Relaxed structures from a DFT study of CHCHCHCHCHC adsorbed on Al-terminated γ-TiAl(110)

They can include metastable forms and reference structures, such as a clean host or a free molecule. Learned potentials proposed many of the starting structures, and made any amorphous part.

A slab (Al48C6H5Ti36), relaxed in rev-vdW-DF2 with the first 48 atoms held:
95
Lattice="12.1905 0 0 -4.0635 11.2331 0 0 0 25" pbc="T T F"
Al 0 1.404 6
Al 4.064 1.404 6
Al 8.127 1.404 6
Al 0 4.212 6
Al 4.064 4.212 6
Al 8.127 4.212 6
Al 0 7.021 6
Al 4.064 7.021 6
Al 8.127 7.021 6
Al 0 9.829 6
Al 4.064 9.829 6
Al 8.127 9.829 6
Ti 2.032 0 7.404
Ti 6.095 0 7.404
Ti 10.159 0 7.404
Ti 2.032 2.808 7.404
Ti 6.095 2.808 7.404
Ti 10.159 2.808 7.404
Ti -2.032 5.617 7.404
Ti 2.032 5.617 7.404
Ti 6.095 5.617 7.404
Ti -2.032 8.425 7.404
Ti 2.032 8.425 7.404
Ti 6.095 8.425 7.404
Al 0 1.404 8.808
Al 4.064 1.404 8.808
Al 8.127 1.404 8.808
Al 0 4.212 8.808
Al 4.064 4.212 8.808
Al 8.127 4.212 8.808
Al 0 7.021 8.808
Al 4.064 7.021 8.808
Al 8.127 7.021 8.808
Al 0 9.829 8.808
Al 4.064 9.829 8.808
Al 8.127 9.829 8.808
Ti 2.032 0 10.212
Ti 6.095 0 10.212
Ti 10.159 0 10.212
Ti 2.032 2.808 10.212
Ti 6.095 2.808 10.212
Ti 10.159 2.808 10.212
Ti -2.032 5.617 10.212
Ti 2.032 5.617 10.212
Ti 6.095 5.617 10.212
Ti -2.032 8.425 10.212
Ti 2.032 8.425 10.212
Ti 6.095 8.425 10.212
Al 0.003 1.399 11.627
Al 4.069 1.416 11.632
Al 8.122 1.406 11.612
Al 0 4.213 11.627
Al 8.132 4.227 11.622
Al 8.126 7.032 11.63
Al 0.009 9.827 11.626
Al 4.061 9.806 11.628
Al 8.116 9.841 11.625
Al 4.066 4.225 11.658
Al -0.008 7.029 11.65
Al 4.063 7.002 11.661
Ti 6.115 -0.001 13.004
Ti 10.103 0.01 13.021
Ti 10.15 2.834 13.021
Ti -2.057 8.451 13.028
Ti -1.993 11.218 13.048
Ti 2.025 2.806 13.065
Ti 6.133 2.83 13.056
Ti 1.942 5.601 13.104
Ti 6.197 5.619 13.104
Ti 2.013 8.395 13.081
Ti 6.121 8.415 13.07
Ti -2.03 5.672 13.168
Al 0.011 1.367 14.322
Al 4.088 1.422 14.344
Al 8.092 1.376 14.332
Al 4.082 4.231 14.35
Al 4.06 9.807 14.346
Al 0.088 9.873 14.344
Al 8.052 9.892 14.33
Al 0.043 4.15 14.439
Al 4.074 6.986 14.353
Al 8.093 4.184 14.462
Al 0.098 7.008 14.501
Al 8.015 7.055 14.531
C 10.171 4.141 14.693
C -2.025 7.213 14.902
H -1.914 8.372 14.875
C 9.946 3.877 16.101
C -2.581 7.163 16.266
H 10.056 2.828 16.42
H -2.767 8.158 16.7
C 9.549 4.733 17.13
C 9.373 6.133 17.175
H 9.326 4.227 18.074
H 8.977 6.493 18.13

A slab (Al48C6H5Ti36), relaxed in rev-vdW-DF2 with the first 48 atoms held:
95
Lattice="12.1905 0 0 -4.0635 11.2331 0 0 0 25" pbc="T T F"
Al 0 1.404 6
Al 4.064 1.404 6
Al 8.127 1.404 6
Al 0 4.212 6
Al 4.064 4.212 6
Al 8.127 4.212 6
Al 0 7.021 6
Al 4.064 7.021 6
Al 8.127 7.021 6
Al 0 9.829 6
Al 4.064 9.829 6
Al 8.127 9.829 6
Ti 2.032 0 7.404
Ti 6.095 0 7.404
Ti 10.159 0 7.404
Ti 2.032 2.808 7.404
Ti 6.095 2.808 7.404
Ti 10.159 2.808 7.404
Ti -2.032 5.617 7.404
Ti 2.032 5.617 7.404
Ti 6.095 5.617 7.404
Ti -2.032 8.425 7.404
Ti 2.032 8.425 7.404
Ti 6.095 8.425 7.404
Al 0 1.404 8.808
Al 4.064 1.404 8.808
Al 8.127 1.404 8.808
Al 0 4.212 8.808
Al 4.064 4.212 8.808
Al 8.127 4.212 8.808
Al 0 7.021 8.808
Al 4.064 7.021 8.808
Al 8.127 7.021 8.808
Al 0 9.829 8.808
Al 4.064 9.829 8.808
Al 8.127 9.829 8.808
Ti 2.032 0 10.212
Ti 6.095 0 10.212
Ti 10.159 0 10.212
Ti 2.032 2.808 10.212
Ti 6.095 2.808 10.212
Ti 10.159 2.808 10.212
Ti -2.032 5.617 10.212
Ti 2.032 5.617 10.212
Ti 6.095 5.617 10.212
Ti -2.032 8.425 10.212
Ti 2.032 8.425 10.212
Ti 6.095 8.425 10.212
Al 0.019 1.411 11.63
Al 4.056 1.42 11.628
Al 8.127 1.372 11.616
Al 0.005 4.217 11.639
Al 4.057 4.234 11.643
Al 8.114 4.203 11.6
Al 8.117 7.023 11.619
Al 0.014 9.825 11.611
Al 4.069 9.802 11.646
Al 8.131 9.835 11.629
Al -0.016 7.02 11.673
Al 4.061 7.03 11.684
Ti 6.143 2.809 13.001
Ti 10.103 2.758 12.99
Ti 10.104 5.569 12.974
Ti -2.018 8.479 13.006
Ti 2.016 11.23 13.01
Ti 6.149 11.208 13.039
Ti 2.047 0.004 13.07
Ti 2.039 2.848 13.076
Ti 6.12 5.635 13.073
Ti 6.164 8.425 13.126
Ti 2.001 5.669 13.18
Ti 1.938 8.422 13.156
Al -0.009 1.427 14.339
Al 4.108 1.441 14.327
Al 8.113 1.367 14.337
Al -0.116 4.175 14.331
Al 4.155 4.196 14.34
Al 8.144 4.176 14.335
Al 4.133 9.865 14.319
Al 8.166 6.98 14.354
Al 8.163 9.826 14.44
Al 0.121 9.898 14.434
Al 4.187 7.059 14.502
C -1.913 9.561 14.723
Al -0.847 6.835 14.815
C 2.144 7.082 14.841
H 1.712 6.054 15.124
C 1.437 8.149 15.548
H 2.061 8.839 16.138
C -1.499 9.753 16.12
C 0.129 7.767 16.28
H -1.887 10.627 16.662
C -0.609 8.957 16.811
H 0.396 7.102 17.124
H -0.391 9.263 17.842

A slab (Al48C6H5Ti36), relaxed in rev-vdW-DF2 with the first 48 atoms held:
95
Lattice="12.1905 0 0 -4.0635 11.2331 0 0 0 25" pbc="T T F"
Al 0 1.404 6
Al 4.064 1.404 6
Al 8.127 1.404 6
Al 0 4.212 6
Al 4.064 4.212 6
Al 8.127 4.212 6
Al 0 7.021 6
Al 4.064 7.021 6
Al 8.127 7.021 6
Al 0 9.829 6
Al 4.064 9.829 6
Al 8.127 9.829 6
Ti 2.032 0 7.404
Ti 6.095 0 7.404
Ti 10.159 0 7.404
Ti 2.032 2.808 7.404
Ti 6.095 2.808 7.404
Ti 10.159 2.808 7.404
Ti -2.032 5.617 7.404
Ti 2.032 5.617 7.404
Ti 6.095 5.617 7.404
Ti -2.032 8.425 7.404
Ti 2.032 8.425 7.404
Ti 6.095 8.425 7.404
Al 0 1.404 8.808
Al 4.064 1.404 8.808
Al 8.127 1.404 8.808
Al 0 4.212 8.808
Al 4.064 4.212 8.808
Al 8.127 4.212 8.808
Al 0 7.021 8.808
Al 4.064 7.021 8.808
Al 8.127 7.021 8.808
Al 0 9.829 8.808
Al 4.064 9.829 8.808
Al 8.127 9.829 8.808
Ti 2.032 0 10.212
Ti 6.095 0 10.212
Ti 10.159 0 10.212
Ti 2.032 2.808 10.212
Ti 6.095 2.808 10.212
Ti 10.159 2.808 10.212
Ti -2.032 5.617 10.212
Ti 2.032 5.617 10.212
Ti 6.095 5.617 10.212
Ti -2.032 8.425 10.212
Ti 2.032 8.425 10.212
Ti 6.095 8.425 10.212
Al 0.01 1.411 11.645
Al 4.053 1.405 11.61
Al 0.009 4.213 11.645
Al 4.053 4.221 11.628
Al 8.139 4.219 11.616
Al 0.012 7.014 11.631
Al 4.06 7.029 11.633
Al 8.115 7.022 11.637
Al -0.008 9.832 11.622
Al 4.06 9.832 11.63
Al 8.13 9.824 11.639
Al 8.13 1.389 11.665
Ti 6.048 0.016 13.024
Ti 6.098 2.808 12.984
Ti 10.137 5.622 13.05
Ti -2.009 8.404 13.04
Ti 2.051 0.002 13.084
Ti 2.058 2.815 13.091
Ti 10.141 2.825 13.07
Ti 2.056 5.639 13.062
Ti 6.091 5.576 13.109
Ti 6.08 8.41 13.073
Ti 2.005 8.482 13.051
Ti 6.116 11.228 13.055
Al -0.012 6.994 14.343
Al 8.142 7.043 14.343
Al 8.133 9.819 14.345
Al 0.004 1.414 14.357
Al 4.003 1.397 14.355
Al -0.001 4.223 14.35
Al 4.034 4.218 14.423
Al 8.179 4.215 14.442
Al 4.045 7.057 14.35
Al -0.098 9.778 14.428
Al 4.102 9.864 14.381
Al 8.412 1.404 14.524
C 6.095 4.003 14.667
C 1.97 10.309 14.965
C 5.807 0.579 15.299
H 2.12 9.693 15.87
H 4.921 0.621 16.008
C 6.97 1.267 16.03
C 6.471 3.801 16.071
C 6.863 2.593 16.635
H 7.37 0.558 16.779
H 6.449 4.665 16.753
H 7.245 2.666 17.661

A slab (Al48C6H5Ti36), relaxed in rev-vdW-DF2 with the first 48 atoms held:
95
Lattice="12.1905 0 0 -4.0635 11.2331 0 0 0 25" pbc="T T F"
Al 0 1.404 6
Al 4.064 1.404 6
Al 8.127 1.404 6
Al 0 4.212 6
Al 4.064 4.212 6
Al 8.127 4.212 6
Al 0 7.021 6
Al 4.064 7.021 6
Al 8.127 7.021 6
Al 0 9.829 6
Al 4.064 9.829 6
Al 8.127 9.829 6
Ti 2.032 0 7.404
Ti 6.095 0 7.404
Ti 10.159 0 7.404
Ti 2.032 2.808 7.404
Ti 6.095 2.808 7.404
Ti 10.159 2.808 7.404
Ti -2.032 5.617 7.404
Ti 2.032 5.617 7.404
Ti 6.095 5.617 7.404
Ti -2.032 8.425 7.404
Ti 2.032 8.425 7.404
Ti 6.095 8.425 7.404
Al 0 1.404 8.808
Al 4.064 1.404 8.808
Al 8.127 1.404 8.808
Al 0 4.212 8.808
Al 4.064 4.212 8.808
Al 8.127 4.212 8.808
Al 0 7.021 8.808
Al 4.064 7.021 8.808
Al 8.127 7.021 8.808
Al 0 9.829 8.808
Al 4.064 9.829 8.808
Al 8.127 9.829 8.808
Ti 2.032 0 10.212
Ti 6.095 0 10.212
Ti 10.159 0 10.212
Ti 2.032 2.808 10.212
Ti 6.095 2.808 10.212
Ti 10.159 2.808 10.212
Ti -2.032 5.617 10.212
Ti 2.032 5.617 10.212
Ti 6.095 5.617 10.212
Ti -2.032 8.425 10.212
Ti 2.032 8.425 10.212
Ti 6.095 8.425 10.212
Al -0.006 1.42 11.619
Al 4.061 1.389 11.637
Al 8.122 1.413 11.625
Al 0.007 4.238 11.636
Al 4.072 4.201 11.642
Al 8.115 4.208 11.626
Al 4.095 6.982 11.615
Al 8.114 7.031 11.634
Al -0.016 9.793 11.63
Al 8.11 9.836 11.621
Al 4.087 9.857 11.597
Al 0.002 7.04 11.725
Ti 10.146 0.055 13.001
Ti 2.024 2.795 13.04
Ti 2.212 8.431 12.953
Ti 6.078 8.432 13.013
Ti -2.064 11.227 13.004
Ti 6.096 2.778 13.07
Ti 10.157 2.887 13.101
Ti 2.036 5.61 13.085
Ti 6.159 5.588 13.075
Ti 10.09 5.658 13.079
Ti 2.024 11.2 13.057
Ti -2.137 8.439 13.179
Al 0.019 1.391 14.328
Al 4.029 1.376 14.347
Al 8.104 1.371 14.327
Al -0.019 9.78 14.29
Al 4.114 9.844 14.345
Al 8.011 9.893 14.34
Al 0.056 4.187 14.428
Al 4.083 4.195 14.352
Al 4.115 6.999 14.359
Al 8.015 4.153 14.479
Al 7.886 7.081 14.557
C 10.101 4.135 14.719
Al 0.579 7.052 14.669
H -1.56 6.1 14.838
C -2.039 7.136 15.027
C -0.994 8.183 15.231
C 9.635 4.308 16.105
C 9.238 6.813 16.183
H -1.113 8.69 16.203
H 9.637 3.414 16.745
C 9.225 5.495 16.726
H 9.073 7.629 16.896
H 8.793 5.388 17.727

A slab (Al48C6H5Ti36), relaxed in rev-vdW-DF2 with the first 48 atoms held:
95
Lattice="12.1905 0 0 -4.0635 11.2331 0 0 0 25" pbc="T T F"
Al 0 1.404 6
Al 4.064 1.404 6
Al 8.127 1.404 6
Al 0 4.212 6
Al 4.064 4.212 6
Al 8.127 4.212 6
Al 0 7.021 6
Al 4.064 7.021 6
Al 8.127 7.021 6
Al 0 9.829 6
Al 4.064 9.829 6
Al 8.127 9.829 6
Ti 2.032 0 7.404
Ti 6.095 0 7.404
Ti 10.159 0 7.404
Ti 2.032 2.808 7.404
Ti 6.095 2.808 7.404
Ti 10.159 2.808 7.404
Ti -2.032 5.617 7.404
Ti 2.032 5.617 7.404
Ti 6.095 5.617 7.404
Ti -2.032 8.425 7.404
Ti 2.032 8.425 7.404
Ti 6.095 8.425 7.404
Al 0 1.404 8.808
Al 4.064 1.404 8.808
Al 8.127 1.404 8.808
Al 0 4.212 8.808
Al 4.064 4.212 8.808
Al 8.127 4.212 8.808
Al 0 7.021 8.808
Al 4.064 7.021 8.808
Al 8.127 7.021 8.808
Al 0 9.829 8.808
Al 4.064 9.829 8.808
Al 8.127 9.829 8.808
Ti 2.032 0 10.212
Ti 6.095 0 10.212
Ti 10.159 0 10.212
Ti 2.032 2.808 10.212
Ti 6.095 2.808 10.212
Ti 10.159 2.808 10.212
Ti -2.032 5.617 10.212
Ti 2.032 5.617 10.212
Ti 6.095 5.617 10.212
Ti -2.032 8.425 10.212
Ti 2.032 8.425 10.212
Ti 6.095 8.425 10.212
Al 4.077 1.403 11.609
Al 8.117 1.411 11.645
Al -0.02 4.222 11.616
Al 4.075 4.216 11.63
Al 8.123 4.216 11.644
Al -0.002 7.018 11.625
Al 4.058 7.021 11.639
Al 8.136 7.025 11.636
Al 0.011 9.828 11.624
Al 4.056 9.823 11.64
Al 8.133 9.838 11.625
Al -0.004 1.391 11.666
Ti 2.084 0.016 13.022
Ti 2.026 2.805 12.986
Ti -2.019 8.486 13.045
Ti 6.079 0 13.082
Ti 6.073 2.815 13.093
Ti 10.174 2.826 13.068
Ti -2.024 5.647 13.056
Ti 2.027 5.562 13.102
Ti 6.089 5.631 13.059
Ti 2.012 8.391 13.058
Ti 6.122 8.421 13.059
Ti 6.073 11.229 13.055
Al -0.002 7.02 14.342
Al 4.079 7.045 14.343
Al 8.127 7.032 14.35
Al 4.054 9.817 14.345
Al 4.127 1.398 14.356
Al 8.125 1.414 14.357
Al -0.068 4.215 14.442
Al 4.087 4.214 14.419
Al 8.143 4.226 14.354
Al 0.1 9.78 14.427
Al 8.093 9.866 14.38
Al -0.288 1.405 14.522
C 2.02 4.001 14.666
C -1.965 10.314 14.964
C 2.318 0.585 15.295
H -2.111 9.697 15.87
H 3.205 0.631 16.002
C 1.154 1.267 16.029
C 1.64 3.802 16.069
C 1.251 2.593 16.633
H 1.657 4.667 16.75
H 0.758 0.556 16.777
H 0.863 2.666 17.656
